Relaxed structures: P63/mmc Pt2Si3(0001) on Fm-3m Cu(111)

4 cells of Pt2Si3(0001) on 9 of Cu(111), with [2-1-10] along [10-1]; the film is strained by −3.0% and −3.0% in the plane and +2.5% along its normal. The learned potential PET-MAD placed the film on the substrate, for up to three pairs of terminations. DFT then relaxed up to 6 Å on each side of the interface, with the rest of the substrate held and the rest of the film rigid, and the same atoms of each slab alone.

The interface (54 Cu, 16 Pt and 24 Si atoms), relaxed in r2SCAN+rVV10:
94
Lattice="7.5718 0 0 -3.7859 6.5574 0 0 0 35.84" pbc="T T F"
Cu 1.262 0.724 6.565
Cu 3.786 0.724 6.565
Cu 6.31 0.724 6.565
Cu 0.001 2.909 6.565
Cu 2.524 2.909 6.565
Cu 5.048 2.909 6.565
Cu -1.261 5.095 6.565
Cu 1.262 5.095 6.565
Cu 3.786 5.095 6.565
Cu 0 1.452 8.592
Cu 2.524 1.452 8.592
Cu 5.048 1.452 8.592
Cu -1.262 3.638 8.592
Cu 1.262 3.638 8.592
Cu 3.786 3.638 8.592
Cu -2.524 5.824 8.592
Cu 0 5.824 8.592
Cu 2.524 5.824 8.592
Cu 0.005 0.002 10.624
Cu 2.529 0.002 10.624
Cu 5.053 0.002 10.624
Cu -1.257 2.188 10.624
Cu 1.267 2.188 10.624
Cu 3.791 2.188 10.624
Cu -2.519 4.374 10.624
Cu 0.005 4.374 10.624
Cu 2.529 4.374 10.624
Cu 1.259 0.736 12.714
Cu 3.791 0.743 12.66
Cu 6.327 0.74 12.701
Cu 0.004 2.902 12.696
Cu 2.531 2.91 12.663
Cu 5.054 2.915 12.658
Cu -1.267 5.098 12.658
Cu 1.275 5.099 12.655
Cu 3.796 5.104 12.666
Cu -0.007 5.841 14.626
Cu 5.058 1.488 14.716
Cu -1.28 3.626 14.703
Cu 1.278 3.622 14.696
Cu 3.793 3.642 14.683
Cu -2.544 5.835 14.746
Cu 2.553 5.836 14.706
Cu 2.515 1.481 14.75
Cu 0.004 1.461 14.909
Cu 0 4.399 16.603
Cu 1.239 6.548 16.624
Cu 2.531 4.37 16.691
Cu 5.042 4.361 16.742
Cu -1.226 6.541 16.696
Cu 3.794 2.204 16.76
Cu 1.284 2.225 17.044
Cu 6.281 2.212 17.018
Cu 3.771 6.525 17.056
Si 1.733 0.49 18.734
Si 5.68 0.485 18.709
Si -0.078 3.629 18.7
Si 3.69 3.742 18.657
Pt -0.083 5.908 19.573
Pt 1.821 2.653 19.746
Pt 5.565 2.651 19.709
Pt 3.694 5.896 19.759
Si -0.074 1.538 21.02
Si 3.718 1.501 20.992
Si -1.935 4.822 20.997
Si 1.799 4.824 21.011
Pt 1.849 2.603 22.433
Pt 5.641 2.605 22.416
Pt -0.044 5.888 22.374
Pt 3.746 5.888 22.439
Si 1.853 0.421 23.363
Si 5.624 0.423 23.357
Si -0.049 3.711 23.356
Si 3.741 3.7 23.359
Si 1.84 2.614 24.842
Si 5.626 2.614 24.842
Si -0.053 5.892 24.842
Si 3.733 5.892 24.842
Pt 1.838 0.428 25.803
Pt 5.624 0.428 25.803
Pt -0.055 3.707 25.803
Pt 3.731 3.707 25.803
Si -0.054 1.524 27.211
Si 3.732 1.524 27.211
Si -1.946 4.803 27.211
Si 1.839 4.803 27.211
Pt 1.836 0.433 28.561
Pt 5.622 0.433 28.561
Pt -0.057 3.711 28.561
Pt 3.729 3.711 28.561
Si 1.836 2.619 29.367
Si 5.622 2.619 29.367
Si -0.057 5.898 29.367
Si 3.729 5.898 29.367

The strained slab of P63/mmc Pt2Si3(0001) alone (16 Pt and 24 Si atoms), relaxed in r2SCAN+rVV10:
40
Lattice="7.5718 0 0 -3.7859 6.5574 0 0 0 24" pbc="T T F"
Si 1.746 0.489 6.82
Si 5.532 0.489 6.82
Si -0.147 3.768 6.82
Si 3.639 3.768 6.82
Pt 1.742 2.678 7.556
Pt 5.527 2.678 7.557
Pt -0.151 5.957 7.557
Pt 3.634 5.957 7.557
Si -0.082 1.54 8.965
Si 3.704 1.54 8.965
Si -1.975 4.819 8.965
Si 1.811 4.819 8.965
Pt 1.87 2.591 10.298
Pt 5.656 2.591 10.298
Pt -0.023 5.87 10.298
Pt 3.763 5.87 10.298
Si 1.856 0.414 11.258
Si 5.642 0.414 11.258
Si -0.037 3.693 11.258
Si 3.749 3.693 11.258
Si 1.82 2.624 12.726
Si 5.606 2.624 12.726
Si -0.073 5.902 12.726
Si 3.713 5.902 12.726
Pt 1.818 0.439 13.687
Pt 5.604 0.439 13.687
Pt -0.075 3.717 13.687
Pt 3.711 3.717 13.687
Si -0.073 1.534 15.094
Si 3.713 1.534 15.094
Si -1.966 4.813 15.094
Si 1.82 4.813 15.094
Pt 1.816 0.443 16.444
Pt 5.602 0.443 16.444
Pt -0.077 3.722 16.444
Pt 3.709 3.722 16.444
Si 1.816 2.63 17.251
Si 5.602 2.63 17.251
Si -0.077 5.908 17.251
Si 3.709 5.908 17.251

The interface (54 Cu, 16 Pt and 24 Si atoms), relaxed in r2SCAN+rVV10:
94
Lattice="7.5718 0 0 -3.7859 6.5574 0 0 0 35.84" pbc="T T F"
Cu 1.262 0.724 6.519
Cu 3.786 0.724 6.519
Cu 6.31 0.724 6.519
Cu 0.001 2.909 6.519
Cu 2.524 2.909 6.519
Cu 5.048 2.909 6.519
Cu -1.261 5.095 6.519
Cu 1.262 5.095 6.519
Cu 3.786 5.095 6.519
Cu 0 1.452 8.546
Cu 2.524 1.452 8.546
Cu 5.048 1.452 8.546
Cu -1.262 3.638 8.546
Cu 1.262 3.638 8.546
Cu 3.786 3.638 8.546
Cu -2.524 5.824 8.546
Cu 0 5.824 8.546
Cu 2.524 5.824 8.546
Cu 0.005 0.002 10.579
Cu 2.529 0.002 10.579
Cu 5.053 0.002 10.579
Cu -1.257 2.188 10.579
Cu 1.267 2.188 10.579
Cu 3.791 2.188 10.579
Cu -2.519 4.374 10.579
Cu 0.005 4.374 10.579
Cu 2.529 4.374 10.579
Cu 1.267 0.731 12.638
Cu 3.785 0.72 12.634
Cu 6.329 0.724 12.633
Cu 0.017 2.909 12.634
Cu 2.516 2.909 12.625
Cu 5.057 2.915 12.602
Cu -1.25 5.114 12.635
Cu 3.792 5.119 12.625
Cu 1.268 5.102 12.662
Cu 5.058 1.441 14.611
Cu -1.239 3.652 14.617
Cu 3.766 3.662 14.589
Cu 0.028 1.447 14.726
Cu 2.501 1.448 14.696
Cu 1.255 3.638 14.748
Cu 2.533 5.846 14.747
Cu -2.522 5.863 14.702
Cu -0.001 5.833 14.759
Cu 3.816 2.216 16.54
Cu 6.285 2.205 16.593
Cu 5.041 4.343 16.55
Cu 2.562 4.355 16.75
Cu 5.047 0.055 16.831
Cu 2.524 0.012 16.885
Cu 1.29 2.188 16.906
Cu -0.042 4.354 16.852
Cu -3.772 6.545 16.921
Pt 3.243 1.736 18.889
Pt -0.47 1.772 18.899
Pt -2.369 5.108 18.891
Pt 1.401 5.06 18.916
Si 5.162 2.877 19.672
Si 3.296 6.155 19.747
Si 1.398 2.876 19.755
Si -0.481 6.142 19.777
Si -0.511 1.791 21.3
Si 3.286 1.781 21.299
Si -2.39 5.056 21.298
Si 1.403 5.06 21.317
Pt 1.392 2.873 22.239
Pt 5.17 2.877 22.221
Pt -0.496 6.151 22.246
Pt 3.293 6.159 22.236
Si 1.404 0.686 23.576
Si 5.191 0.689 23.573
Si -0.496 3.959 23.572
Si 3.293 3.966 23.577
Pt 1.41 2.867 24.962
Pt 5.196 2.867 24.962
Pt -0.483 6.146 24.962
Pt 3.303 6.146 24.962
Si -0.484 1.776 25.944
Si 3.302 1.776 25.944
Si -2.377 5.055 25.944
Si 1.409 5.055 25.944
Si 1.401 2.869 27.394
Si 5.187 2.869 27.394
Si -0.492 6.147 27.394
Si 3.294 6.147 27.394
Pt -0.493 1.777 28.441
Pt 3.292 1.777 28.441
Pt -2.386 5.056 28.441
Pt 1.399 5.056 28.441
Si 1.399 0.684 29.366
Si 5.185 0.684 29.366
Si -0.494 3.962 29.366
Si 3.292 3.962 29.366

The strained slab of P63/mmc Pt2Si3(0001) alone (16 Pt and 24 Si atoms), relaxed in r2SCAN+rVV10:
40
Lattice="7.5718 0 0 -3.7859 6.5574 0 0 0 24" pbc="T T F"
Pt -0.495 1.777 6.813
Pt 3.291 1.777 6.813
Pt -2.388 5.055 6.813
Pt 1.398 5.055 6.813
Si 1.4 2.869 7.528
Si 5.186 2.869 7.528
Si -0.493 6.147 7.528
Si 3.293 6.147 7.528
Si -0.492 1.776 9.169
Si 3.294 1.776 9.169
Si -2.385 5.055 9.169
Si 1.401 5.055 9.169
Pt 1.401 2.869 10.027
Pt 5.187 2.869 10.027
Pt -0.492 6.148 10.027
Pt 3.294 6.148 10.027
Si 1.406 0.68 11.416
Si 5.192 0.68 11.416
Si -0.487 3.959 11.416
Si 3.299 3.959 11.416
Pt 1.408 2.864 12.773
Pt 5.194 2.864 12.773
Pt -0.485 6.142 12.773
Pt 3.301 6.142 12.773
Si -0.486 1.773 13.755
Si 3.3 1.773 13.755
Si -2.379 5.052 13.755
Si 1.407 5.052 13.755
Si 1.399 2.865 15.206
Si 5.185 2.865 15.206
Si -0.494 6.144 15.206
Si 3.292 6.144 15.206
Pt -0.496 1.774 16.252
Pt 3.29 1.774 16.252
Pt -2.389 5.052 16.252
Pt 1.397 5.052 16.252
Si 1.397 0.68 17.177
Si 5.183 0.68 17.177
Si -0.496 3.959 17.177
Si 3.29 3.959 17.177

The interface (54 Cu, 16 Pt and 24 Si atoms), relaxed in r2SCAN+rVV10:
94
Lattice="7.5718 0 0 -3.7859 6.5574 0 0 0 35.84" pbc="T T F"
Cu 1.262 0.724 6.67
Cu 3.786 0.724 6.67
Cu 6.31 0.724 6.67
Cu 0.001 2.909 6.67
Cu 2.524 2.909 6.67
Cu 5.048 2.909 6.67
Cu -1.261 5.095 6.67
Cu 1.262 5.095 6.67
Cu 3.786 5.095 6.67
Cu 0 1.452 8.697
Cu 2.524 1.452 8.697
Cu 5.048 1.452 8.697
Cu -1.262 3.638 8.697
Cu 1.262 3.638 8.697
Cu 3.786 3.638 8.697
Cu -2.524 5.824 8.697
Cu 0 5.824 8.697
Cu 2.524 5.824 8.697
Cu 0.005 0.002 10.73
Cu 2.529 0.002 10.73
Cu 5.053 0.002 10.73
Cu -1.257 2.188 10.73
Cu 1.267 2.188 10.73
Cu 3.791 2.188 10.73
Cu -2.519 4.374 10.73
Cu 0.005 4.374 10.73
Cu 2.529 4.374 10.73
Cu 1.266 0.735 12.747
Cu 3.792 0.722 12.779
Cu 6.314 0.721 12.78
Cu 0.016 2.928 12.779
Cu 2.518 2.928 12.777
Cu 5.053 2.919 12.8
Cu -1.246 5.11 12.777
Cu 1.268 5.103 12.802
Cu 3.778 5.11 12.775
Cu 5.05 1.434 14.828
Cu -0.006 1.476 14.774
Cu 2.528 1.478 14.767
Cu -1.23 3.669 14.826
Cu 3.754 3.671 14.824
Cu -2.527 5.832 14.76
Cu 1.263 3.689 14.905
Cu 0.032 5.82 14.878
Cu 2.493 5.82 14.893
Cu 0.023 0.027 16.747
Cu 2.503 0.026 16.726
Cu -1.268 2.204 16.84
Cu 1.262 2.171 16.77
Cu 3.789 2.202 16.824
Cu -2.524 4.384 16.81
Cu 5.042 0.05 17.143
Cu -0.037 4.379 17.156
Cu 2.557 4.374 17.174
Si 5.004 2.991 18.763
Si 1.238 3.058 18.822
Si -0.574 6.204 18.806
Si 3.058 6.209 18.814
Pt 1.25 0.779 19.78
Pt 5.029 0.799 19.915
Pt -0.661 4.059 19.927
Pt 3.131 4.069 19.94
Si -0.63 1.867 20.873
Si 3.114 1.87 20.874
Si -2.547 5.182 20.877
Si 1.23 5.168 20.91
Si 1.215 0.805 22.289
Si 5.001 0.822 22.359
Si -0.692 4.076 22.366
Si 3.119 4.078 22.372
Pt -0.672 1.895 23.332
Pt 3.095 1.892 23.33
Pt -2.571 5.193 23.332
Pt 1.214 5.18 23.334
Si 1.233 2.979 24.698
Si 5.018 2.979 24.698
Si -0.66 6.258 24.698
Si 3.125 6.258 24.698
Pt -0.665 1.885 26.076
Pt 3.121 1.885 26.076
Pt -2.558 5.163 26.076
Pt 1.228 5.163 26.076
Si 1.228 0.792 26.93
Si 5.014 0.792 26.93
Si -0.665 4.071 26.93
Si 3.121 4.071 26.93
Si -0.668 1.883 28.579
Si 3.118 1.883 28.579
Si -2.561 5.161 28.579
Si 1.225 5.161 28.579
Pt 1.225 0.79 29.29
Pt 5.011 0.79 29.29
Pt -0.668 4.069 29.29
Pt 3.118 4.069 29.29

The strained slab of P63/mmc Pt2Si3(0001) alone (16 Pt and 24 Si atoms), relaxed in r2SCAN+rVV10:
40
Lattice="7.5718 0 0 -3.7859 6.5574 0 0 0 24" pbc="T T F"
Si 1.223 2.993 6.857
Si 5.008 2.993 6.857
Si -0.67 6.271 6.857
Si 3.116 6.271 6.857
Pt 1.221 0.808 7.755
Pt 5.007 0.808 7.755
Pt -0.672 4.087 7.755
Pt 3.114 4.087 7.755
Si -0.673 1.902 8.792
Si 3.113 1.902 8.792
Si -2.566 5.18 8.792
Si 1.22 5.18 8.792
Si 1.217 0.81 10.247
Si 5.003 0.81 10.247
Si -0.676 4.089 10.247
Si 3.11 4.089 10.247
Pt -0.675 1.903 11.214
Pt 3.111 1.903 11.214
Pt -2.568 5.181 11.214
Pt 1.218 5.181 11.214
Si 1.22 2.992 12.584
Si 5.006 2.992 12.584
Si -0.673 6.271 12.584
Si 3.113 6.271 12.584
Pt -0.677 1.898 13.962
Pt 3.109 1.898 13.962
Pt -2.57 5.176 13.962
Pt 1.216 5.176 13.962
Si 1.216 0.805 14.816
Si 5.002 0.805 14.816
Si -0.677 4.084 14.816
Si 3.109 4.084 14.816
Si -0.68 1.896 16.464
Si 3.106 1.896 16.464
Si -2.573 5.174 16.464
Si 1.213 5.174 16.464
Pt 1.213 0.803 17.175
Pt 4.999 0.803 17.175
Pt -0.68 4.082 17.175
Pt 3.106 4.082 17.175
